Relaxed structures from a DFT study of a Si dangling bond (backed by three O) near the interface of SiO2 on Si(001) under 1.5% biaxial tension

They can include metastable forms and reference structures, such as a clean host or a free molecule. Learned potentials proposed many of the starting structures, and made any amorphous part.

A reaction's end (H7O69Si133, net moment 1 μB), relaxed in r2SCAN:
209
Lattice="11.0519 0 0 0 11.0519 0 0.5807 0.1501 29.684" pbc="T T T"
O 2.856 8.313 0.16
O 8.451 2.738 0.257
Si 4.462 4.178 0.65
Si 1.696 7.212 0.608
Si 3.982 9.444 0.629
Si 1.317 1.276 0.707
Si 9.297 9.242 0.72
Si 7.359 1.598 0.765
Si 9.57 3.813 0.844
Si 7.587 7.498 0.755
Si 2.873 5.505 1.845
Si 8.451 5.597 1.948
Si 0.097 8.329 1.949
Si 5.673 8.329 1.913
Si 2.871 0.018 1.965
Si 5.764 2.814 2.041
Si 8.428 11.009 2.06
Si 0.057 2.642 2.15
Si 4.3 6.871 3.239
Si 4.297 1.4 3.296
Si 1.515 4.14 3.286
Si 9.866 6.886 3.341
Si 1.476 9.701 3.327
Si 7.089 4.227 3.371
Si 6.955 9.709 3.366
Si 9.782 1.278 3.479
Si 2.905 2.775 4.645
Si 2.903 8.274 4.599
Si 8.41 8.287 4.641
Si 5.626 0.036 4.714
Si 8.426 2.775 4.709
Si 0.171 5.509 4.688
Si 5.649 5.55 4.683
Si 0.146 11.008 4.773
Si 1.529 1.392 6.03
Si 7.027 1.41 6.047
Si 9.833 4.133 6.037
Si 4.277 4.153 6.017
Si 1.548 6.908 6.007
Si 7.041 6.925 6.023
Si 4.248 9.662 6.004
Si 9.78 9.634 6.052
Si 0.148 2.755 7.391
Si 5.653 2.785 7.378
Si 2.91 5.534 7.377
Si 8.43 5.521 7.352
Si 5.65 8.306 7.364
Si 11.19 8.262 7.361
Si 2.888 11.048 7.365
Si 8.415 11.058 7.379
Si 4.27 1.392 8.694
Si 9.804 1.377 8.741
Si 1.533 4.138 8.723
Si 7.053 4.154 8.719
Si 4.289 6.92 8.734
Si 9.817 6.883 8.705
Si 1.501 9.664 8.707
Si 7.02 9.689 8.723
Si 8.417 8.271 10.019
Si 2.921 2.762 10.068
Si 8.418 2.772 10.085
Si 5.686 5.534 10.07
Si 11.194 5.503 10.055
Si 2.887 8.307 10.069
Si 11.189 11.034 10.073
Si 5.631 11.092 10.053
Si 1.546 1.367 11.402
Si 6.986 1.416 11.423
Si 4.315 4.147 11.419
Si 9.822 4.147 11.43
Si 1.525 6.875 11.396
Si 7.069 6.913 11.418
Si 9.777 9.632 11.375
Si 4.253 9.729 11.408
Si 11.229 2.744 12.722
Si 11.136 8.208 12.706
Si 5.661 8.341 12.682
Si 8.345 11.005 12.668
Si 2.952 5.531 12.75
Si 8.45 5.533 12.797
Si 2.895 11.083 12.829
Si 5.655 2.812 12.854
Si 9.75 1.327 13.911
Si 1.456 9.571 14.001
Si 1.587 4.117 14.073
Si 4.337 6.992 14.054
Si 6.993 9.669 14.095
Si 4.274 1.435 14.244
Si 7.078 4.214 14.207
Si 9.818 6.889 14.192
Si 11.042 10.913 15.226
Si 8.525 2.708 15.369
Si 11.276 5.455 15.44
Si 2.858 8.282 15.379
Si 5.832 5.837 15.491
Si 8.387 8.322 15.47
Si 5.679 11.065 15.515
Si 3.09 3.031 15.598
O 1.06 0.896 15.922
Si 10.28 3.68 16.62
Si 7.397 1.163 16.746
Si 4.265 4.707 16.705
Si 1.814 6.642 16.74
Si 4.095 9.752 16.711
Si 9.529 9.907 16.727
Si 0.84 2.029 17.059
O 2.354 2.634 17.066
Si 7.018 7.234 17.055
O 3.048 5.684 17.268
O 8.476 11.071 17.258
H 3.195 10.678 17.458
O 6.868 2.05 18.016
O 5.09 4.055 17.955
H 9.875 4.056 17.991
O 1.045 7.289 18.028
O 10.132 9.114 18.037
Si 5.497 8.655 18.184
O 11.403 1.22 18.374
Si 6.413 3.464 18.668
O 7.647 4.534 18.671
O 9.666 6.551 18.745
Si 10.74 7.783 18.755
Si 8.09 6.102 18.914
O 6.11 9.944 19.024
O 4.909 7.626 19.334
Si 11.137 1.211 19.964
O 5.96 3.155 20.174
O 9.539 1.152 20.303
O 11.159 8.242 20.251
O 0.757 2.564 20.517
O 7.821 6.366 20.509
Si 5.806 10.525 20.514
O 4.849 0.774 20.564
O 0.727 10.886 20.558
O 3.367 2.906 20.787
Si 4.692 7.779 20.939
Si 4.851 2.334 21.012
O 1.75 4.973 21.118
O 7.222 10.985 21.122
Si 11.109 9.552 21.205
Si 1.905 3.349 21.339
O 3.163 7.339 21.254
O 5.052 9.324 21.325
Si 8.768 0.238 21.414
O 9.546 9.873 21.507
O 5.651 6.804 21.798
Si 2.44 6.118 22.042
Si 7.132 6.182 21.971
O 7.077 4.623 22.442
O 5.345 2.54 22.543
O 0.824 9.229 22.584
O 8.859 1.02 22.814
O 1.657 2.899 22.867
O 3.587 5.311 22.852
O 1.4 6.727 23.116
O 7.886 7.03 23.131
Si 6.314 3.533 23.384
H 2.104 3.355 23.588
Si 0.718 8.07 23.707
O 10.234 7.747 24.016
O 7.322 2.591 24.236
Si 8.226 1.241 24.274
O 5.413 4.378 24.433
Si 4.022 5.187 24.393
Si 8.765 7.302 24.464
H 4.349 1.086 24.695
O 7.359 10.96 24.674
O 4.187 6.655 25.039
O 2.809 4.32 25.05
O 1.427 8.562 25.062
O 9.48 1.493 25.27
O 8.866 5.903 25.297
O 8.155 8.511 25.38
O 5.625 8.901 25.443
H 2.883 10.603 25.458
Si 7.05 9.681 25.643
O 0.818 2.746 25.875
Si 4.707 7.737 26.131
Si 2.24 9.468 26.133
Si 2.098 3.63 26.33
Si 10.379 2.272 26.361
O 9.582 3.654 26.722
Si 9.149 5.228 26.744
O 3.406 8.491 26.757
O 3.218 2.692 27.023
O 5.443 4.172 27.135
O 7.034 10.331 27.138
O 5.568 6.87 27.218
O 1.214 10.069 27.247
O 1.67 4.83 27.313
O 10.364 6.079 27.438
O 10.628 1.173 27.544
O 5.449 1.457 27.463
O 7.767 5.36 27.575
Si 4.671 2.857 27.713
Si 6.174 5.474 27.802
Si 6.251 0.235 28.19
Si 11.28 10.896 28.24
Si 0.618 5.584 28.276
O 10.151 9.879 28.831
O 1.433 6.791 28.985
H 7.878 7.405 29.005
O 5.201 10.345 28.996
O 7.331 0.948 29.157
O 4.489 3.173 29.294
O 11.118 4.494 29.325
H 2.436 2.34 29.38
O 5.886 5.407 29.404
O 1.028 0.301 29.567

A reaction's end (H7O69Si133, net moment 1 μB), relaxed in HSE06:
209
Lattice="11.0519 0 0 0 11.0519 0 0.5807 0.1501 29.684" pbc="T T T"
O 2.864 8.306 0.19
O 8.448 2.739 0.291
Si 1.705 7.204 0.629
Si 1.324 1.27 0.723
Si 4.472 4.183 0.658
Si 9.304 9.247 0.75
Si 3.988 9.438 0.653
Si 7.359 1.596 0.787
Si 7.598 7.498 0.793
Si 9.569 3.812 0.87
Si 2.887 5.506 1.865
Si 5.678 8.327 1.937
Si 8.454 5.594 1.978
Si 0.103 8.323 1.967
Si 2.866 11.058 1.985
Si 5.762 2.811 2.055
Si 8.428 11.009 2.083
Si 0.061 2.636 2.163
Si 4.294 1.396 3.308
Si 1.521 4.137 3.295
Si 4.305 6.87 3.258
Si 1.477 9.694 3.346
Si 7.086 4.223 3.387
Si 9.871 6.884 3.359
Si 6.957 9.708 3.384
Si 9.785 1.278 3.494
Si 2.905 8.27 4.612
Si 5.626 0.036 4.724
Si 2.906 2.772 4.654
Si 8.427 2.773 4.718
Si 0.178 5.505 4.696
Si 5.65 5.547 4.697
Si 8.413 8.286 4.65
Si 0.146 11.005 4.784
Si 1.53 1.391 6.035
Si 9.835 4.132 6.04
Si 4.277 4.15 6.023
Si 1.551 6.904 6.014
Si 7.043 6.923 6.029
Si 4.249 9.661 6.01
Si 7.027 1.408 6.052
Si 9.779 9.633 6.058
Si 0.148 2.753 7.391
Si 5.654 2.784 7.378
Si 2.911 5.531 7.38
Si 8.432 5.52 7.352
Si 5.651 8.305 7.365
Si 11.19 8.26 7.36
Si 2.889 11.046 7.365
Si 8.414 11.057 7.379
Si 4.27 1.39 8.689
Si 9.802 1.376 8.736
Si 1.532 4.136 8.719
Si 7.054 4.153 8.714
Si 4.289 6.919 8.73
Si 9.817 6.882 8.701
Si 1.5 9.662 8.702
Si 7.02 9.689 8.72
Si 11.193 5.504 10.046
Si 8.417 8.269 10.009
Si 5.631 11.091 10.044
Si 2.921 2.761 10.057
Si 8.416 2.769 10.076
Si 5.686 5.533 10.059
Si 2.885 8.305 10.06
Si 11.188 11.033 10.062
Si 1.546 1.365 11.385
Si 6.985 1.415 11.412
Si 4.314 4.146 11.403
Si 9.82 4.147 11.414
Si 1.524 6.875 11.385
Si 7.067 6.913 11.403
Si 9.776 9.63 11.361
Si 4.25 9.729 11.393
Si 11.227 2.744 12.697
Si 2.954 5.53 12.731
Si 11.134 8.211 12.69
Si 5.657 8.34 12.661
Si 8.344 11.001 12.65
Si 5.651 2.812 12.836
Si 8.446 5.533 12.776
Si 2.893 11.082 12.81
Si 9.753 1.328 13.884
Si 1.583 4.116 14.043
Si 4.336 6.992 14.032
Si 1.456 9.575 13.984
Si 6.987 9.665 14.072
Si 4.269 1.434 14.221
Si 7.073 4.217 14.181
Si 9.811 6.89 14.166
Si 11.033 10.911 15.203
Si 8.522 2.708 15.33
Si 11.275 5.457 15.4
Si 2.86 8.281 15.356
Si 8.368 8.311 15.446
Si 5.828 5.837 15.468
Si 5.676 11.064 15.487
Si 3.078 3.028 15.57
O 1.038 0.877 15.932
Si 10.273 3.686 16.573
Si 7.394 1.167 16.708
Si 4.256 4.704 16.672
Si 1.808 6.639 16.705
Si 4.1 9.75 16.687
Si 9.511 9.9 16.687
Si 0.826 2.036 17.04
O 2.34 2.634 17.031
Si 7.008 7.227 17.043
O 3.04 5.681 17.229
O 8.468 11.071 17.212
H 3.198 10.675 17.428
O 5.091 4.058 17.916
H 9.855 4.078 17.934
O 6.869 2.063 17.97
O 1.029 7.281 17.987
O 10.124 9.105 17.986
Si 5.492 8.655 18.171
O 11.386 1.271 18.376
Si 6.406 3.465 18.636
O 7.638 4.536 18.657
O 9.657 6.559 18.732
Si 10.734 7.787 18.719
Si 8.087 6.099 18.905
O 6.101 9.943 19.01
O 4.906 7.634 19.324
Si 11.13 1.236 19.963
O 5.941 3.146 20.134
O 11.165 8.265 20.203
O 9.537 1.174 20.314
O 0.752 2.578 20.531
O 7.829 6.354 20.501
Si 5.806 10.524 20.498
O 0.721 10.903 20.534
O 4.846 0.769 20.55
O 3.361 2.897 20.791
Si 4.701 7.782 20.929
Si 4.848 2.329 20.99
O 1.764 4.976 21.122
O 7.223 10.987 21.097
Si 11.107 9.564 21.168
Si 1.906 3.354 21.347
O 3.178 7.337 21.251
O 5.059 9.325 21.314
Si 8.765 0.237 21.402
O 9.544 9.874 21.463
O 5.669 6.816 21.784
Si 2.445 6.127 22.042
Si 7.143 6.183 21.964
O 7.07 4.628 22.438
O 5.357 2.537 22.513
O 0.812 9.237 22.55
O 8.853 0.983 22.819
O 1.656 2.911 22.873
O 3.581 5.327 22.869
O 1.392 6.747 23.093
O 7.902 7.019 23.128
Si 6.312 3.526 23.368
H 2.094 3.368 23.595
Si 0.714 8.091 23.681
O 10.235 7.772 24.011
H 4.182 0.87 24.076
O 7.321 2.583 24.21
Si 8.226 1.237 24.273
O 5.398 4.347 24.422
Si 4.023 5.18 24.401
H 3.762 0.47 24.547
Si 8.773 7.312 24.461
O 7.358 10.969 24.703
O 4.217 6.64 25.049
O 1.435 8.585 25.031
O 2.804 4.33 25.066
O 9.482 1.512 25.256
O 8.893 5.924 25.305
O 8.15 8.518 25.371
O 5.628 8.898 25.473
Si 7.05 9.684 25.661
O 0.826 2.743 25.891
Si 4.712 7.726 26.144
Si 2.235 9.468 26.137
Si 2.103 3.629 26.344
Si 10.38 2.275 26.357
O 9.59 3.661 26.715
Si 9.163 5.236 26.746
O 3.394 8.466 26.755
O 3.232 2.701 27.029
O 5.468 4.163 27.147
O 5.564 6.86 27.236
O 1.182 10.045 27.247
O 7.03 10.331 27.157
O 1.668 4.815 27.338
O 10.614 1.163 27.53
O 5.448 1.454 27.494
O 10.377 6.073 27.453
O 7.777 5.372 27.568
Si 4.68 2.86 27.726
Si 6.187 5.469 27.811
Si 6.253 0.233 28.214
Si 11.27 10.9 28.243
Si 0.622 5.575 28.298
O 10.153 9.892 28.864
O 1.445 6.772 29.013
H 7.895 7.397 29.045
O 5.213 10.343 29.029
O 7.332 0.947 29.18
O 4.487 3.191 29.301
H 2.48 2.343 29.428
O 11.109 4.5 29.352
O 5.907 5.399 29.412
O 1.042 0.325 29.544

A reaction's end (H7O69Si133, net moment 1 μB), relaxed in HSE06:
209
Lattice="11.0519 0 0 0 11.0519 0 0.5807 0.1501 29.684" pbc="T T T"
O 2.871 8.309 0.197
O 8.454 2.743 0.298
Si 1.712 7.207 0.637
Si 1.33 1.272 0.73
Si 4.478 4.184 0.666
Si 3.994 9.441 0.66
Si 7.366 1.599 0.793
Si 7.606 7.501 0.799
Si 9.315 9.248 0.752
Si 9.575 3.814 0.879
Si 2.894 5.508 1.872
Si 5.685 8.33 1.943
Si 8.46 5.597 1.985
Si 0.11 8.325 1.974
Si 2.873 11.061 1.993
Si 5.768 2.813 2.063
Si 8.437 11.01 2.086
Si 0.069 2.639 2.171
Si 4.301 1.399 3.316
Si 1.528 4.14 3.303
Si 4.313 6.873 3.264
Si 7.092 4.226 3.394
Si 9.877 6.887 3.366
Si 1.484 9.696 3.353
Si 6.965 9.711 3.389
Si 9.792 1.28 3.501
Si 2.912 8.273 4.619
Si 5.633 0.038 4.73
Si 2.912 2.775 4.662
Si 8.433 2.775 4.724
Si 0.184 5.508 4.703
Si 5.657 5.55 4.704
Si 8.419 8.288 4.657
Si 0.152 11.007 4.791
Si 1.536 1.393 6.042
Si 9.841 4.134 6.047
Si 4.283 4.153 6.03
Si 1.557 6.907 6.021
Si 7.05 6.926 6.035
Si 4.256 9.664 6.017
Si 7.034 1.411 6.058
Si 9.786 9.635 6.065
Si 0.154 2.756 7.398
Si 5.66 2.786 7.385
Si 2.917 5.534 7.387
Si 8.438 5.522 7.358
Si 0.145 8.262 7.367
Si 5.657 8.308 7.371
Si 2.895 11.049 7.372
Si 8.42 11.06 7.386
Si 4.276 1.393 8.696
Si 9.808 1.379 8.743
Si 1.538 4.14 8.726
Si 7.06 4.156 8.721
Si 4.295 6.922 8.737
Si 9.823 6.885 8.707
Si 1.506 9.665 8.708
Si 7.026 9.692 8.727
Si 8.423 8.273 10.016
Si 2.927 2.764 10.064
Si 8.422 2.773 10.083
Si 5.692 5.536 10.066
Si 11.199 5.507 10.053
Si 2.891 8.308 10.066
Si 11.193 11.036 10.069
Si 5.637 11.094 10.052
Si 1.551 1.368 11.392
Si 6.99 1.418 11.419
Si 4.32 4.149 11.41
Si 9.825 4.151 11.42
Si 1.53 6.879 11.392
Si 7.072 6.916 11.41
Si 9.782 9.634 11.368
Si 4.256 9.732 11.399
Si 11.232 2.747 12.704
Si 2.959 5.533 12.738
Si 11.14 8.214 12.697
Si 5.662 8.344 12.667
Si 8.35 11.005 12.658
Si 5.656 2.815 12.843
Si 8.452 5.536 12.783
Si 2.898 11.086 12.817
Si 9.758 1.332 13.892
Si 1.588 4.119 14.049
Si 4.341 6.995 14.04
Si 1.461 9.579 13.991
Si 6.992 9.669 14.079
Si 4.274 1.437 14.228
Si 7.078 4.22 14.188
Si 9.816 6.893 14.173
Si 11.038 10.915 15.21
Si 8.525 2.712 15.338
Si 11.28 5.46 15.406
Si 2.865 8.285 15.363
Si 5.833 5.84 15.475
Si 8.372 8.314 15.453
Si 5.681 11.067 15.495
Si 3.083 3.032 15.576
O 1.042 0.879 15.943
Si 10.277 3.69 16.579
Si 7.398 1.17 16.717
Si 4.261 4.707 16.68
Si 1.813 6.642 16.712
Si 4.105 9.752 16.695
Si 9.515 9.903 16.692
Si 0.831 2.042 17.048
O 2.345 2.639 17.037
Si 7.014 7.229 17.05
O 3.045 5.684 17.235
O 8.473 11.075 17.219
H 3.204 10.678 17.437
O 5.095 4.059 17.923
H 9.861 4.083 17.941
O 6.872 2.065 17.98
O 1.033 7.283 17.993
O 10.128 9.107 17.991
Si 5.499 8.658 18.179
O 11.39 1.282 18.386
Si 6.41 3.468 18.646
O 7.642 4.538 18.664
O 9.662 6.561 18.739
Si 10.738 7.789 18.724
Si 8.092 6.1 18.913
O 6.109 9.948 19.015
O 4.917 7.638 19.335
Si 11.134 1.246 19.973
O 5.943 3.154 20.144
O 11.17 8.271 20.207
O 9.541 1.186 20.325
O 4.849 0.777 20.547
O 0.758 2.587 20.542
O 7.834 6.353 20.51
Si 5.811 10.534 20.501
O 0.722 10.911 20.541
O 3.364 2.906 20.804
Si 4.712 7.79 20.94
Si 4.851 2.334 21
O 1.768 4.989 21.137
O 7.225 11.003 21.102
Si 11.106 9.57 21.17
O 3.189 7.345 21.261
O 5.066 9.335 21.32
Si 8.768 0.245 21.408
Si 1.91 3.365 21.358
O 9.542 9.879 21.46
O 5.681 6.828 21.798
Si 7.151 6.186 21.975
Si 2.454 6.138 22.055
O 5.36 2.535 22.523
O 7.07 4.632 22.45
O 0.807 9.245 22.553
O 8.859 0.982 22.83
O 1.658 2.925 22.886
O 3.59 5.335 22.878
H 3.178 0.213 23.089
O 1.407 6.763 23.111
O 7.922 7.019 23.134
Si 6.314 3.526 23.378
H 2.089 3.39 23.607
Si 0.725 8.107 23.695
O 10.25 7.778 24.036
O 7.326 2.584 24.219
Si 8.23 1.238 24.283
O 5.399 4.346 24.433
Si 4.028 5.184 24.412
Si 8.786 7.314 24.472
O 7.36 10.971 24.712
O 1.453 8.627 25.027
O 2.805 4.336 25.072
O 4.222 6.642 25.063
O 9.486 1.513 25.267
O 8.902 5.924 25.314
O 8.156 8.519 25.379
O 5.633 8.9 25.481
H 2.918 10.634 25.524
Si 7.056 9.684 25.669
O 0.83 2.746 25.9
Si 2.252 9.484 26.144
Si 4.714 7.732 26.156
Si 10.386 2.275 26.367
Si 2.108 3.632 26.352
O 9.595 3.662 26.727
Si 9.169 5.237 26.756
O 3.398 8.477 26.756
O 3.24 2.703 27.031
O 5.473 4.168 27.155
O 5.566 6.866 27.249
O 7.036 10.332 27.165
O 1.675 4.816 27.348
O 1.207 10.058 27.253
O 10.623 1.161 27.538
O 5.455 1.457 27.498
O 10.383 6.074 27.463
O 7.782 5.377 27.575
Si 4.687 2.863 27.732
Si 6.191 5.475 27.82
Si 6.259 0.237 28.22
Si 11.286 10.898 28.247
Si 0.629 5.577 28.308
O 10.169 9.886 28.866
O 1.452 6.775 29.021
O 5.218 10.348 29.035
H 7.901 7.399 29.051
O 7.337 0.951 29.186
O 4.493 3.193 29.307
H 2.486 2.343 29.432
O 11.117 4.502 29.361
O 5.913 5.401 29.421
O 1.048 0.324 29.555
